Relaxed surfaces of CaO2 (Immm)

Miller indices refer to the conventional cell with roughly a = 3.6 Å, b = 4.6 Å, c = 4.5 Å. A slab's termination, or an adsorbate's site, needn't be the most stable one. Unless it was free, the lattice is the bulk crystal's, which may come from another functional.

A (110) slab (5 Ca and 10 O atoms), relaxed in r2SCAN:
15
Lattice="3.6825 0 0 -0.8543 3.582 0 0 0 27.6002" pbc="T T F"
O 3.384 0.235 7.469
Ca 1.517 1.71 8.051
O -0.35 3.184 8.569
O 1.196 1.963 10.393
Ca -0.653 3.423 10.911
O 2.041 1.296 11.424
O 3.562 0.095 13.284
Ca 1.716 1.553 13.8
O -0.13 3.01 14.316
O 1.391 1.809 16.176
Ca -0.452 3.264 16.69
O 2.236 1.142 17.208
O -0.754 3.503 19.031
Ca 1.915 1.395 19.549
O 0.048 2.87 20.132
